Relaxed structures: amorphous Ge31Sb12Se57

A learned potential made each cell by melting and quenching, and DFT then relaxed it at 0 K.

A cell of the glass, with its volume free (Ge31Sb12Se57), relaxed in r2SCAN+rVV10:
100
Lattice="14.1435 0 0 0 14.1435 0 0 0 14.1435" pbc="T T T"
Se 4.912 10.457 0.023
Ge 10.332 1.52 0.334
Se 11.499 8.833 0.487
Se 4.641 2.056 0.617
Ge 6.898 2.552 0.585
Se 7.681 8.412 0.678
Se 13.935 5.531 0.755
Ge 4.617 13.666 0.887
Se 9.159 12.061 1.098
Ge 13.451 2.993 1.21
Se 0.71 10.617 1.332
Ge 1.411 12.878 1.541
Se 1.6 2.624 1.847
Sb 6.985 10.631 1.771
Ge 9.695 8.055 1.866
Se 10.082 5.73 2.121
Se 13.4 13.997 2.08
Ge 1.955 5.016 2.164
Se 10.147 1.982 2.691
Sb 12.684 10.839 2.802
Ge 7.791 2.433 2.873
Se 3.204 12.929 3.036
Se 6.472 6.087 3.113
Se 6.576 0.436 3.467
Ge 12.641 3.892 3.623
Se 13.322 8.353 3.562
Sb 2.323 8.747 3.621
Se 4.833 9.614 3.766
Se 9.586 9.176 3.953
Ge 10.918 5.564 4.37
Ge 7.38 4.339 4.485
Se 0.539 5.06 4.469
Se 2.31 1.167 4.667
Ge 5.319 7.479 4.679
Se 10.167 13.01 4.776
Ge 11.425 7.951 4.931
Se 13.748 12.048 4.878
Se 12.865 1.914 5.189
Ge 7.916 13.674 5.19
Se 3.148 6.9 5.391
Ge 0.939 2.922 5.544
Ge 1.166 10.405 5.516
Se 9.254 4.796 5.89
Se 6.669 11.834 5.969
Se 5.721 3.859 6.144
Se 6.736 7.748 6.562
Ge 2.662 0.039 6.782
Se 2.727 11.764 6.827
Se 8.304 1.158 6.858
Ge 10.41 14.084 6.946
Se 11.627 9.042 7.014
Sb 8.646 10.603 7.182
Ge 14.028 9.154 7.274
Se 4.914 0.198 7.512
Ge 11.8 1.999 7.532
Ge 6.019 5.743 7.592
Se 0.524 6.879 7.661
Se 1.274 3.532 7.789
Ge 1.389 1.272 8.547
Se 10.168 12.25 8.488
Ge 4.616 10.671 8.725
Se 4.001 5.935 8.779
Se 13.337 0.479 8.925
Se 11.367 5.322 8.891
Sb 4.72 2.282 9.074
Se 7.588 5.523 9.378
Se 7.17 10.008 9.387
Ge 13.287 6.524 9.599
Ge 9.743 7.153 9.618
Ge 0.522 9.77 9.565
Sb 8.665 2.576 9.955
Sb 2.924 8.735 10.053
Se 2.665 1.519 10.528
Se 0.566 11.917 10.57
Se 4.402 12.382 10.653
Se 10.312 0.689 10.822
Se 12.881 8.532 10.762
Se 6.458 1.521 10.893
Se 0.485 4.98 10.925
Sb 12.299 2.361 10.996
Sb 7.971 11.918 11.006
Sb 5.295 5.405 11.054
Se 5.577 7.844 11.911
Se 9.348 9.918 11.868
Sb 2.573 10.935 11.923
Se 9.682 6.55 12.024
Ge 9.073 4.263 12.136
Se 13.867 1.144 12.673
Ge 5.858 12.319 12.706
Se 12.137 12.137 12.834
Ge 1.225 5.918 12.976
Se 3.356 4.934 13.307
Se 11.054 3.555 13.364
Se 1.693 8.197 13.43
Se 8.213 0.902 13.62
Se 7.284 4.672 13.714
Se 2.436 13.714 13.744
Ge 10.421 10.784 13.753
Sb 4.176 7.546 14.085
Ge 12.317 14.134 14.08

A cell of the glass, with its volume free (Ge31Sb12Se57), relaxed in r2SCAN+rVV10:
100
Lattice="14.2079 0 0 0 14.2079 0 0 0 14.2079" pbc="T T T"
Se 6.74 8.292 0.117
Se 6.215 13.364 0.152
Ge 13.14 0.223 0.319
Se 3.527 1.947 0.28
Se 7.181 2.796 0.364
Se 10.938 2.648 0.498
Se 1.041 12.945 0.565
Ge 9.004 1.253 0.677
Se 10.636 8.514 1.019
Se 11.541 12.566 0.995
Ge 0.588 6.036 1.314
Ge 4.108 5.764 1.541
Ge 8.491 7.816 1.675
Sb 5.352 9.743 1.771
Se 3.402 8.008 2.139
Se 12.304 5.294 2.156
Se 8.357 5.519 2.198
Se 13.928 1.482 2.467
Sb 8.174 11.523 2.616
Se 2.286 4.716 2.737
Se 4.196 13.845 2.716
Se 8.739 0.647 2.969
Sb 11.699 2.819 2.98
Ge 6.092 5.41 3.011
Sb 10.603 12.951 3.35
Se 2.063 10.838 3.515
Se 7.975 9.079 3.609
Se 0.301 7.828 3.733
Se 6.085 3.254 4.012
Ge 2.42 13.086 4.106
Ge 12.92 6.206 4.342
Ge 2.482 6.796 4.657
Sb 0.446 0.573 4.94
Se 5.7 6.843 4.859
Sb 5.669 14.097 4.864
Se 7.173 11.944 4.954
Se 13.848 4.186 5.105
Ge 3.983 10.337 5.09
Se 2.703 2.142 5.23
Se 13.437 12.273 5.476
Se 11.268 7.249 5.608
Se 8.822 4.893 5.79
Ge 12.588 9.476 5.941
Sb 6.25 4.602 6.246
Se 10.337 10.636 6.214
Se 3.764 12.778 6.183
Se 10.432 0.522 6.421
Se 2.324 9.14 6.596
Ge 11.51 12.643 6.771
Sb 1.134 5.421 6.941
Ge 8.035 0.112 7.139
Ge 1.84 2.865 7.29
Se 13.957 1.732 7.921
Se 6.985 2.227 8.028
Ge 9.684 5.137 7.959
Se 5.998 9.168 8.102
Se 11.731 4.004 8.182
Ge 3.758 8.532 8.384
Se 1.482 12.478 8.493
Se 9.5 7.467 8.592
Ge 13.151 5.965 8.664
Se 13.143 9.287 8.721
Se 3.207 1.81 8.96
Se 3.266 6.321 9.114
Ge 10.693 9.999 9.215
Se 11.779 12.702 9.199
Ge 1.236 0.511 9.284
Ge 8.154 3.827 9.326
Ge 5.213 11.346 9.285
Se 8.33 13.182 9.318
Ge 13.792 11.453 9.508
Se 6.497 5.318 10.078
Se 3.101 9.993 10.199
Se 0.431 4.762 10.382
Ge 1.304 7.191 10.532
Sb 7.915 7.468 10.689
Ge 11.67 2.237 10.824
Ge 8.04 0.449 11.162
Se 5.809 1.408 11.187
Se 9.211 2.661 11.18
Se 6.531 10.943 11.428
Se 0.369 0.722 11.48
Se 3.436 13.365 11.544
Se 10.289 9.773 11.751
Se 14.117 11.061 11.83
Ge 4.492 8.784 11.959
Se 11.425 0.056 12.073
Ge 12.916 4.597 12.174
Se 9.244 6.048 12.446
Sb 2.552 3.3 12.474
Ge 1.26 12.91 12.478
Se 13.005 7.041 12.676
Se 2.425 7.274 12.81
Ge 5.001 12.094 12.764
Ge 10.778 7.795 12.919
Sb 4.335 5.516 13.085
Sb 9.277 13.356 13.207
Ge 5.615 1.344 13.563
Se 0.392 3.799 13.91
Se 3.706 10.415 13.855

A cell of the glass, with its volume free (Ge31Sb12Se57), relaxed in r2SCAN+rVV10:
100
Lattice="14.199 0 0 0 14.199 0 0 0 14.199" pbc="T T T"
Sb 3.446 10.85 0.046
Ge 3.577 3.549 0.149
Ge 5.522 6.267 0.105
Ge 7.882 9.452 0.144
Ge 10.607 1.815 0.232
Se 0.429 11.325 0.178
Sb 7.068 14.085 0.312
Se 3.052 5.743 0.968
Se 10.008 3.905 1.167
Se 3.864 13.009 1.194
Ge 6.719 3.029 1.434
Se 5.493 9.341 1.494
Se 9.59 7.216 1.742
Se 9.003 10.834 1.847
Sb 14.148 0.237 1.871
Se 4.29 2.386 2.094
Se 0.11 2.828 2.076
Se 10.61 0.512 2.241
Se 12.686 9.655 2.305
Se 6.476 5.443 2.365
Ge 6.723 11.578 2.4
Se 13.371 6.151 2.549
Ge 11.541 7.654 2.922
Sb 0.668 8.271 2.861
Ge 10.051 2.641 3.231
Ge 4.153 4.949 3.282
Sb 2.271 14.009 3.534
Ge 6.484 8.428 3.67
Se 5.576 14.16 3.951
Se 7.835 2.535 4.062
Se 14.002 0.093 4.451
Se 11.827 3.598 4.518
Se 4.186 7.706 4.465
Se 2.778 11.631 4.697
Se 6.72 10.738 4.832
Ge 7.888 0.156 4.868
Se 10.766 7.901 5.146
Ge 10.32 12.198 5.337
Ge 4.951 12.342 5.324
Se 0.655 8.099 5.448
Se 12.839 11.265 5.466
Se 3.105 1.744 5.883
Se 5.603 4.484 6.033
Ge 12.726 8.969 6.053
Se 11.161 0.231 6.226
Sb 0.719 2.75 6.421
Se 8.828 4.49 6.523
Ge 5.04 6.781 6.472
Sb 11.365 4.964 6.713
Ge 6.717 0.787 7.028
Se 7.097 7.907 6.97
Ge 4.848 2.561 7.386
Se 9.447 11.618 7.644
Se 5.408 12.961 7.597
Se 1.33 11.186 7.919
Ge 12.952 11.487 8.018
Se 0.012 0.849 8.09
Ge 7.975 6.013 8.094
Ge 9.982 13.834 8.145
Se 3.626 7.515 8.222
Se 1.24 4.374 8.387
Se 12.543 8.956 8.354
Sb 2.519 0.097 8.56
Se 11.593 3.107 8.603
Se 8.297 1.145 8.819
Se 9.836 6.819 9.359
Se 6.456 4.957 9.641
Sb 3.639 2.553 9.806
Ge 13.875 3.015 9.808
Ge 5.006 6.808 10.043
Ge 1.357 11.213 10.227
Se 11.414 14.096 10.162
Se 5.61 0.919 10.536
Ge 10.592 4.439 10.604
Se 6.422 8.606 10.807
Sb 1.282 7.486 10.88
Se 12.791 5.528 10.975
Se 8.089 12.197 11.006
Se 1.918 13.388 11.035
Se 13.322 10.733 11.081
Se 2.808 9.566 11.171
Ge 8.521 7.612 11.303
Se 3.402 6.088 11.647
Ge 9.905 13.41 11.831
Se 9.9 9.293 12.209
Se 4.877 11.836 12.15
Sb 13.432 12.91 12.613
Sb 4.664 0.247 12.867
Se 8.801 1.199 12.856
Se 12.409 2.043 12.914
Se 8.657 5.866 12.877
Se 2.001 2.47 12.969
Se 5.605 3.883 13.159
Ge 7.16 11.692 13.185
Se 0.44 7.505 13.425
Ge 12.809 5.676 13.463
Ge 13.019 9.545 13.576
Ge 10.616 7.257 13.678
Se 11.043 12.408 13.663
Ge 14.166 3.51 13.979

A cell of the glass, with its volume free (Ge31Sb12Se57), relaxed in r2SCAN+rVV10:
100
Lattice="14.2136 0 0 0 14.2136 0 0 0 14.2136" pbc="T T T"
Se 0.223 4.644 0.135
Ge 11.023 1.811 0.34
Ge 13.579 2.245 0.261
Ge 11.68 11.807 0.271
Ge 12.368 5.816 0.453
Se 2.827 11.787 0.53
Se 2.911 3.136 1.087
Se 10.736 4.225 1.187
Ge 0.613 11.242 1.219
Se 5.248 0.028 1.544
Se 13.526 13.183 1.68
Se 2.712 7.265 1.788
Se 6.753 9.971 1.793
Sb 6.978 3.411 1.938
Se 6.069 5.812 1.894
Ge 10.502 8.277 2.06
Se 12.642 7.238 2.34
Ge 4.649 2.176 2.407
Se 10.629 10.568 2.461
Ge 3.259 13.176 2.474
Ge 0.312 1.928 2.561
Ge 4.284 9.703 2.633
Se 0.751 10.221 3.337
Ge 4.126 5.985 3.423
Se 12.231 1.513 3.479
Se 0.343 4.21 3.45
Se 8.976 7.249 3.624
Sb 12.039 4.021 3.815
Ge 7.267 8.945 3.826
Ge 12.881 11.463 3.823
Sb 6.859 12.469 3.834
Ge 1.595 0.232 3.939
Se 9.819 13.548 4.191
Se 4.287 11.822 4.278
Se 3.302 2.066 4.395
Se 5.128 8.144 4.58
Se 9.054 3.073 5.23
Se 12.16 9.119 5.167
Se 1.437 7.045 5.35
Se 7.705 10.58 5.504
Se 6.417 0.194 5.619
Ge 8.691 0.764 5.766
Ge 10.923 12.789 6.216
Se 13.302 13.064 6.226
Ge 13.735 7.949 6.539
Ge 13.811 1.283 6.789
Se 4.913 5.401 6.86
Se 1.988 0.332 7.051
Ge 3.642 2.177 7.093
Ge 2.554 5.847 7.126
Sb 10.026 6.94 7.052
Sb 10.732 10.258 7.134
Se 1.623 3.68 7.338
Sb 8.543 4.424 7.449
Se 12.471 6.093 7.417
Se 9.828 0.06 7.736
Se 0.607 9.538 7.902
Se 6.308 8.736 8.137
Se 3.654 11.591 8.184
Ge 5.062 6.79 8.805
Sb 13.026 11.165 8.779
Se 10.374 3.457 8.977
Se 2.733 7.159 9.109
Ge 5.558 13.113 9.14
Se 13.078 1.027 9.191
Sb 1.815 12.989 9.475
Se 8.877 10.968 9.612
Se 9.509 6.976 9.65
Ge 7.95 8.754 9.874
Sb 0.763 2.467 10.104
Se 3.769 0.516 10.212
Se 7.169 1.907 10.41
Se 13.626 4.68 10.535
Se 12.323 9.248 10.507
Sb 3.907 10.132 10.517
Se 5.946 5.822 10.78
Ge 9.603 0.051 11.237
Sb 8.969 3.67 11.166
Ge 10.665 10.695 11.241
Se 5.806 11.779 11.272
Se 1.871 11.264 11.554
Se 11.683 12.779 11.581
Se 3.048 4.036 11.743
Ge 6.786 7.804 11.882
Se 10.971 2.149 12.048
Ge 1.045 5.272 12.096
Se 1.633 7.489 12.544
Ge 6.577 0.969 12.592
Ge 4.344 13.886 12.564
Se 0.686 1.194 12.723
Se 11.736 6.906 12.687
Se 5.054 8.925 13.099
Ge 3.074 1.992 13.164
Se 9.365 10.156 13.18
Se 8.061 6.554 13.45
Se 8.41 13.863 13.386
Se 6.475 3.206 13.6
Sb 3.839 6.579 13.801
Ge 9.925 7.954 13.857
Se 13.478 10.167 13.865

A cell of the glass, with its volume free (Ge31Sb12Se57), relaxed in r2SCAN+rVV10:
100
Lattice="14.1631 0 0 0 14.1631 0 0 0 14.1631" pbc="T T T"
Sb 4.286 7.493 -0.001
Sb 3.702 2.643 0.134
Se 11.026 8.511 0.17
Ge 6.339 11.532 0.199
Se 12.36 14.098 0.385
Se 12.985 5.476 0.788
Se 5.932 3.72 1.015
Se 2.133 8.083 1.452
Se 5.622 9.309 1.537
Ge 8.578 13.552 1.639
Ge 5.412 5.941 1.884
Se 9.387 4.9 2.035
Sb 7.878 7.064 1.979
Se 6.382 0.122 2.164
Ge 12.541 11.079 2.223
Se 8.874 11.246 2.216
Se 2.535 2.823 2.419
Ge 1.114 0.793 2.766
Se 10.092 0.797 2.877
Se 12.78 8.696 2.887
Ge 7.187 2.356 3.009
Sb 3.395 9.73 2.986
Se 0.344 11.785 3.426
Se 13.384 2.654 3.517
Ge 10.709 11.287 3.821
Se 4.11 5.649 3.877
Ge 0.569 9.445 4.265
Sb 10.041 5.602 4.445
Se 13.63 6.112 4.729
Se 7.012 10.127 4.714
Ge 10.192 13.476 4.74
Ge 4.292 7.857 4.788
Se 5.562 2.665 4.852
Ge 11.036 8.963 4.897
Se 7.485 5.887 4.992
Sb 4.758 0.298 5.129
Se 2.015 0.806 5.155
Sb 0.91 3.919 5.184
Ge 12.064 2.338 5.574
Se 9.881 3.197 5.555
Se 8.095 13.739 5.894
Se 11.926 0.074 6.204
Sb 6.583 8.018 6.286
Se 13.161 9.414 6.417
Se 3.124 11.435 6.403
Ge 7.92 11.437 6.435
Se 2.722 7.554 6.649
Sb 0.982 12.921 6.805
Ge 13.145 7.017 6.863
Se 13.544 3.214 7.186
Se 10.012 10.596 7.282
Se 10.915 6.35 7.472
Se 3.319 3.988 7.604
Se 5.028 0.341 7.708
Ge 4.62 6.136 7.813
Ge 3.758 9.591 7.932
Se 7.087 3.693 8.344
Se 1.415 0.764 8.489
Ge 4.989 2.563 8.53
Se 6.707 11.295 8.484
Se 0.198 6.191 8.724
Ge 8.662 10.201 9.241
Se 10.439 2.823 9.301
Se 0.414 11.656 9.419
Ge 9.753 13.299 9.518
Ge 10.687 7.344 9.607
Se 8.327 7.847 9.573
Ge 1.895 9.73 9.696
Se 12.024 9.233 10.05
Ge 8.232 2.6 10.14
Ge 0.018 8.146 10.077
Se 4.292 6.589 10.222
Se 4.103 12.723 10.205
Ge 1.859 13.425 10.207
Se 7.571 0.308 10.362
Se 12.137 14.015 10.544
Sb 2.779 4.529 10.65
Se 4.339 2.4 10.821
Se 9.591 11.336 11.056
Se 13.544 3.518 11.244
Ge 11.624 2.117 11.259
Se 10.618 6.005 11.647
Se 2.439 9.72 12.023
Se 6.29 10.452 12.106
Ge 4.131 11.351 12.132
Se 8.012 3.332 12.34
Se 0.305 7.272 12.284
Se 1.344 0.117 12.366
Ge 9.192 8.224 12.48
Ge 13.356 13.294 12.56
Ge 6.9 1.048 12.778
Se 13.568 11.012 12.85
Ge 12.334 6.872 13.192
Se 2.701 4.865 13.349
Se 8.878 13.809 13.466
Se 7.48 6.842 13.559
Sb 13.736 3.222 13.829
Sb 10.987 2.103 13.879
Ge 11.395 11.134 14.059
Se 4.067 12.518 14.16

A cell of the glass, with its volume free (Ge31Sb12Se57), relaxed in r2SCAN+rVV10:
100
Lattice="14.2083 0 0 0 14.2083 0 0 0 14.2083" pbc="T T T"
Sb 2.961 8.355 0.074
Se 0.435 10.937 0.257
Ge 9.617 13.935 0.316
Se 7.816 4.204 0.66
Sb 6.513 8.883 0.711
Se 13.253 0.859 0.852
Se 4.705 6.679 1.091
Se 10.225 11.796 1.074
Ge 2.916 3.003 1.218
Se 13.783 4.499 1.391
Ge 9.969 3.521 1.482
Ge 6.239 2.71 1.606
Se 11.701 8.587 1.583
Ge 2.127 12.081 1.571
Se 1.212 7.517 1.879
Ge 13.938 9.35 1.864
Ge 9.411 1.275 2.267
Sb 0.704 1.859 2.555
Se 3.397 10.335 2.602
Se 7.131 0.954 2.9
Se 4.492 3.62 3.08
Se 10.755 5.085 3.12
Se 1.353 13.546 3.26
Se 8.139 7.978 3.439
Ge 4.878 6.161 3.714
Ge 11.58 9.342 3.841
Se 13.683 10.483 3.943
Se 10.854 0.454 3.96
Se 6.723 11.579 4.102
Ge 9.005 5.948 4.517
Se 10.111 11.142 4.465
Ge 4.352 11.165 4.635
Se 7.357 4.302 4.912
Ge 8.103 9.839 4.947
Se 2.745 5.725 4.99
Se 13.606 6.374 5.13
Sb 1.48 7.997 5.362
Se 4.617 0.259 5.546
Sb 10.84 2.482 5.615
Se 13.444 2.838 5.651
Ge 11.859 7.795 5.717
Se 4.477 9.01 5.711
Ge 2.76 12.847 5.822
Sb 3.194 2.339 6.084
Se 12.582 13.055 6.456
Se 10.084 6.445 6.586
Ge 10.776 11.397 7.039
Ge 6.507 5.213 7.157
Se 8.166 9.408 7.245
Se 12.643 9.524 7.194
Ge 11.176 0.521 7.387
Ge 6.981 11.623 7.544
Ge 4.971 10.137 7.785
Se 1.833 0.993 7.895
Ge 14.151 2.44 7.87
Se 4.824 3.354 7.877
Se 9.043 13.844 7.861
Se 1.348 8.191 8.019
Ge 6.624 1.325 8.107
Se 8.366 3.869 8.148
Se 3.251 11.847 8.317
Sb 3.301 6.607 8.47
Se 0.632 4.44 8.935
Se 11.943 6.468 9.113
Ge 4.97 13.502 9.127
Se 12.558 1.334 9.305
Se 5.04 8.342 9.345
Ge 13.899 13.216 9.324
Ge 11.509 9.071 9.491
Se 11.678 12.224 9.811
Se 6.544 11.771 10.11
Se 8.74 7.338 10.228
Sb 2.479 3.367 10.468
Ge 7.913 3.679 10.46
Se 6.823 1.583 10.682
Sb 8.682 13.298 10.936
Ge 10.559 5.99 10.978
Se 13.51 9.465 11.005
Se 3.791 0.053 11.086
Se 3.121 5.877 11.169
Ge 13.642 6.999 11.234
Se 10.069 3.699 11.42
Se 6.28 4.962 11.629
Se 9.457 10.756 11.76
Sb 2.481 12.192 11.888
Se 0.193 13.46 11.86
Ge 7.301 7.084 12.081
Sb 12.07 11.753 12.33
Se 5.654 8.788 12.404
Se 1.059 2.744 12.57
Se 10.981 0.254 12.651
Ge 1.431 6.72 12.814
Se 11.848 6.512 12.895
Se 7.456 13.426 13.503
Ge 8.316 11.033 13.938
Sb 12.237 3.063 14.024
Se 4.714 2.148 14.081
Ge 1.505 4.581 14.084
Se 8.542 7.462 14.082
Se 3.36 13.19 14.131
